Relaxed structures from a DFT study of CH3CH(C)NCHCNC(CH)CH2 adsorbed on Ni(111)

They can include metastable forms and reference structures, such as a clean host or a free molecule. Learned potentials proposed many of the starting structures, and made any amorphous part.

A slab (C8H8N2Ni100, net moment 59.5 μB), relaxed in rev-vdW-DF2 with the first 50 atoms held:
118
Lattice="12.3637 0 0 -6.1818 10.7072 0 0 0 22.5" pbc="T T F"
Ni 0 0 6
Ni 2.473 0 6
Ni 4.946 0 6
Ni 7.418 0 6
Ni 9.891 0 6
Ni -1.236 2.141 6
Ni 1.236 2.141 6
Ni 3.709 2.141 6
Ni 6.182 2.141 6
Ni 8.655 2.141 6
Ni -2.473 4.283 6
Ni 0 4.283 6
Ni 2.473 4.283 6
Ni 4.946 4.283 6
Ni 7.418 4.283 6
Ni -3.709 6.424 6
Ni -1.236 6.424 6
Ni 1.236 6.424 6
Ni 3.709 6.424 6
Ni 6.182 6.424 6
Ni -4.946 8.566 6
Ni -2.473 8.566 6
Ni 0 8.566 6
Ni 2.473 8.566 6
Ni 4.946 8.566 6
Ni 0 1.428 8.019
Ni 2.473 1.428 8.019
Ni 4.946 1.428 8.019
Ni 7.418 1.428 8.019
Ni 9.891 1.428 8.019
Ni -1.236 3.569 8.019
Ni 1.236 3.569 8.019
Ni 3.709 3.569 8.019
Ni 6.182 3.569 8.019
Ni 8.655 3.569 8.019
Ni -2.473 5.71 8.019
Ni 0 5.71 8.019
Ni 2.473 5.71 8.019
Ni 4.946 5.71 8.019
Ni 7.418 5.71 8.019
Ni -3.709 7.852 8.019
Ni -1.236 7.852 8.019
Ni 1.236 7.852 8.019
Ni 3.709 7.852 8.019
Ni 6.182 7.852 8.019
Ni -4.946 9.993 8.019
Ni -2.473 9.993 8.019
Ni 0 9.993 8.019
Ni 2.473 9.993 8.019
Ni 4.946 9.993 8.019
Ni 3.714 0.725 10.029
Ni 6.192 0.715 10.018
Ni 8.669 0.722 10.027
Ni 11.13 0.713 10.011
Ni 0.024 2.864 10.012
Ni 9.854 2.859 10.012
Ni -1.236 4.992 10.027
Ni 1.242 5.002 10.032
Ni 3.701 4.987 10.033
Ni 6.17 4.993 10.032
Ni 8.646 4.997 10.021
Ni -2.472 7.134 10.019
Ni 2.476 7.142 10.025
Ni 4.941 7.14 10.026
Ni 7.415 7.144 10.03
Ni -3.708 9.297 10.044
Ni -1.224 9.27 10.019
Ni 1.228 9.268 10.032
Ni 6.182 9.284 10.023
Ni 1.257 0.728 10.059
Ni 2.467 2.846 10.087
Ni 4.941 2.844 10.072
Ni 7.405 2.849 10.052
Ni 0 7.155 10.058
Ni 3.71 9.306 10.061
Ni -1.232 2.239 11.942
Ni -2.484 4.322 12.012
Ni 0.002 4.346 12.026
Ni 2.452 4.292 12.048
Ni 4.925 4.323 12.036
Ni 7.419 4.339 12.019
Ni -1.24 6.43 12.03
Ni 1.237 6.444 12.034
Ni 3.708 6.421 12.031
Ni 6.18 6.434 12.03
Ni 8.648 6.43 12.028
Ni -2.49 8.512 11.999
Ni 2.495 8.526 12.022
Ni 4.969 8.539 12.017
Ni -4.943 8.561 12.03
Ni 1.345 10.641 11.989
Ni -1.245 10.653 11.995
Ni 6.17 2.225 12.118
Ni 8.638 2.176 12.134
Ni -6.129 10.684 12.059
Ni -3.67 10.696 12.116
Ni 3.778 10.674 12.146
Ni 3.665 2.177 12.172
Ni -0.007 8.585 12.176
Ni 1.16 2.157 12.273
C -0.258 1.361 13.223
C 3.916 0.861 13.49
C 7.575 1.049 13.496
C 5.29 0.463 13.862
N 9.918 0.745 13.892
N 6.298 1.429 13.887
C -0.597 9.743 13.986
H 3.104 0.461 14.14
C 8.791 1.414 14.193
H -1.427 9.143 14.377
H 0.376 9.485 14.423
C 11.232 1.161 14.46
H 5.661 9.835 14.886
H 8.776 2.131 15.028
H 11.12 2.123 14.998
C 11.765 0.091 15.411
H 0.402 0.38 15.766
H 4.915 10.687 16.277

A slab (C8H8N2Ni100, net moment 59.6 μB), relaxed in rev-vdW-DF2 with the first 50 atoms held:
118
Lattice="12.3637 0 0 -6.1818 10.7072 0 0 0 22.5" pbc="T T F"
Ni 0 0 6
Ni 2.473 0 6
Ni 4.946 0 6
Ni 7.418 0 6
Ni 9.891 0 6
Ni -1.236 2.141 6
Ni 1.236 2.141 6
Ni 3.709 2.141 6
Ni 6.182 2.141 6
Ni 8.655 2.141 6
Ni -2.473 4.283 6
Ni 0 4.283 6
Ni 2.473 4.283 6
Ni 4.946 4.283 6
Ni 7.418 4.283 6
Ni -3.709 6.424 6
Ni -1.236 6.424 6
Ni 1.236 6.424 6
Ni 3.709 6.424 6
Ni 6.182 6.424 6
Ni -4.946 8.566 6
Ni -2.473 8.566 6
Ni 0 8.566 6
Ni 2.473 8.566 6
Ni 4.946 8.566 6
Ni 0 1.428 8.019
Ni 2.473 1.428 8.019
Ni 4.946 1.428 8.019
Ni 7.418 1.428 8.019
Ni 9.891 1.428 8.019
Ni -1.236 3.569 8.019
Ni 1.236 3.569 8.019
Ni 3.709 3.569 8.019
Ni 6.182 3.569 8.019
Ni 8.655 3.569 8.019
Ni -2.473 5.71 8.019
Ni 0 5.71 8.019
Ni 2.473 5.71 8.019
Ni 4.946 5.71 8.019
Ni 7.418 5.71 8.019
Ni -3.709 7.852 8.019
Ni -1.236 7.852 8.019
Ni 1.236 7.852 8.019
Ni 3.709 7.852 8.019
Ni 6.182 7.852 8.019
Ni -4.946 9.993 8.019
Ni -2.473 9.993 8.019
Ni 0 9.993 8.019
Ni 2.473 9.993 8.019
Ni 4.946 9.993 8.019
Ni 1.232 0.723 10.025
Ni 3.714 0.712 10.047
Ni 6.197 0.717 10.046
Ni 8.647 0.723 9.989
Ni 11.127 0.731 10.025
Ni 4.924 2.841 10.046
Ni 7.4 2.863 10.007
Ni 9.902 2.859 10.046
Ni -1.234 5.004 10.031
Ni 1.233 4.983 10.033
Ni 3.7 4.983 10.03
Ni 6.172 4.991 10.028
Ni 8.653 5.002 10.029
Ni 0.003 7.144 10.035
Ni 2.469 7.131 10.028
Ni 4.945 7.131 10.027
Ni 7.417 7.14 10.031
Ni -3.704 9.275 10.036
Ni -1.238 9.279 10.039
Ni 3.708 9.258 9.993
Ni 6.18 9.295 10.047
Ni -0.009 2.847 10.073
Ni 2.466 2.832 10.068
Ni -2.471 7.157 10.056
Ni 1.24 9.305 10.061
Ni 6.174 2.168 12.004
Ni 8.622 2.205 12.015
Ni -2.487 4.342 12.021
Ni -0.01 4.312 12.039
Ni 2.469 4.28 12.031
Ni 4.942 4.291 12.028
Ni 7.41 4.312 12.024
Ni -1.233 6.447 12.034
Ni 1.242 6.411 12.033
Ni 3.709 6.407 12.03
Ni 6.173 6.414 12.03
Ni -3.703 6.45 12.038
Ni 0.057 8.546 12.033
Ni 2.487 8.518 12.022
Ni 4.936 8.534 12.016
Ni 7.399 8.513 12.03
Ni 3.705 10.647 11.951
Ni -3.757 10.654 12.018
Ni 12.328 0 12.082
Ni 1.208 2.169 12.144
Ni -1.128 10.666 12.07
Ni 7.481 0.027 12.239
Ni 3.734 2.149 12.17
Ni 11.064 2.199 12.172
Ni -2.448 8.609 12.205
C 8.869 0.829 13.2
C 0.927 0.953 13.602
C -2.011 9.929 13.563
C 3.27 0.366 13.889
N 1.928 0.072 13.959
N 10.973 1.549 13.991
C 3.773 1.708 14.117
C -0.366 0.718 14.209
H -1.477 9.434 14.392
C 9.631 1.135 14.481
H 4.803 1.761 14.486
H 3.084 2.397 14.618
H 8.943 3.173 14.748
H 5.714 10.604 14.937
H 9.727 0.212 15.087
C 8.989 2.236 15.324
H 7.965 1.944 15.598
H 9.574 2.402 16.239

A slab (C8H8N2Ni100, net moment 60.6 μB), relaxed in rev-vdW-DF2 with the first 50 atoms held:
118
Lattice="12.3637 0 0 -6.1818 10.7072 0 0 0 22.5" pbc="T T F"
Ni 0 0 6
Ni 2.473 0 6
Ni 4.946 0 6
Ni 7.418 0 6
Ni 9.891 0 6
Ni -1.236 2.141 6
Ni 1.236 2.141 6
Ni 3.709 2.141 6
Ni 6.182 2.141 6
Ni 8.655 2.141 6
Ni -2.473 4.283 6
Ni 0 4.283 6
Ni 2.473 4.283 6
Ni 4.946 4.283 6
Ni 7.418 4.283 6
Ni -3.709 6.424 6
Ni -1.236 6.424 6
Ni 1.236 6.424 6
Ni 3.709 6.424 6
Ni 6.182 6.424 6
Ni -4.946 8.566 6
Ni -2.473 8.566 6
Ni 0 8.566 6
Ni 2.473 8.566 6
Ni 4.946 8.566 6
Ni 0 1.428 8.019
Ni 2.473 1.428 8.019
Ni 4.946 1.428 8.019
Ni 7.418 1.428 8.019
Ni 9.891 1.428 8.019
Ni -1.236 3.569 8.019
Ni 1.236 3.569 8.019
Ni 3.709 3.569 8.019
Ni 6.182 3.569 8.019
Ni 8.655 3.569 8.019
Ni -2.473 5.71 8.019
Ni 0 5.71 8.019
Ni 2.473 5.71 8.019
Ni 4.946 5.71 8.019
Ni 7.418 5.71 8.019
Ni -3.709 7.852 8.019
Ni -1.236 7.852 8.019
Ni 1.236 7.852 8.019
Ni 3.709 7.852 8.019
Ni 6.182 7.852 8.019
Ni -4.946 9.993 8.019
Ni -2.473 9.993 8.019
Ni 0 9.993 8.019
Ni 2.473 9.993 8.019
Ni 4.946 9.993 8.019
Ni 1.221 0.709 10.05
Ni 3.709 0.715 10.023
Ni 6.197 0.711 10.045
Ni 8.644 0.725 10.011
Ni 11.142 0.709 10.03
Ni 7.43 2.844 10.049
Ni 9.892 2.846 10.043
Ni -0.011 2.859 10.049
Ni 2.467 2.857 10.033
Ni 4.95 2.855 10.03
Ni 1.231 5.001 10.036
Ni 3.707 5.006 10.034
Ni 6.186 4.995 10.027
Ni 8.657 4.971 10.001
Ni -2.469 7.136 10.003
Ni 7.415 7.137 10.017
Ni -3.71 9.281 10.019
Ni -1.216 9.288 10.001
Ni 1.249 9.279 10.04
Ni 3.717 9.27 10.035
Ni -1.242 5.015 10.067
Ni -0.02 7.129 10.06
Ni 2.464 7.153 10.059
Ni 4.942 7.155 10.05
Ni 6.189 9.275 10.065
Ni 3.706 10.702 11.948
Ni 2.489 0.041 12.009
Ni 4.933 0.026 12.018
Ni 1.235 2.152 12.033
Ni 3.703 2.16 12.029
Ni 6.171 2.152 12.03
Ni -0.012 4.315 12.042
Ni 2.461 4.296 12.034
Ni 4.927 4.284 12.03
Ni 7.4 4.262 12.027
Ni 9.88 4.284 12.018
Ni 1.202 6.424 12.044
Ni 3.697 6.437 12.036
Ni 6.155 6.39 12.011
Ni 8.621 6.356 11.994
Ni -2.433 8.626 12.003
Ni -0.009 8.564 12.007
Ni -1.211 2.147 12.081
Ni -4.882 8.527 12.06
Ni 2.459 8.569 12.108
Ni 1.189 10.691 12.076
Ni 8.648 2.158 12.159
Ni 5.001 8.568 12.151
Ni -6.147 10.659 12.155
Ni -1.316 6.466 12.296
C -2.753 7.294 13.22
C 9.848 1.393 13.443
C 5.602 9.623 13.85
C 2.328 9.98 13.767
C 9.741 0.035 13.947
N -4.716 8.42 13.937
H 10.627 1.998 13.986
H 1.399 10.568 13.993
H 2.299 9.016 14.304
C -3.516 7.723 14.479
C 6.709 8.996 14.611
N 4.637 10.137 14.583
H 7.834 5.845 14.851
H -2.916 8.464 15.042
C 8.474 6.556 15.394
H -2.975 6.032 15.703
H 6.699 9.034 15.711
H 7.949 6.909 16.294
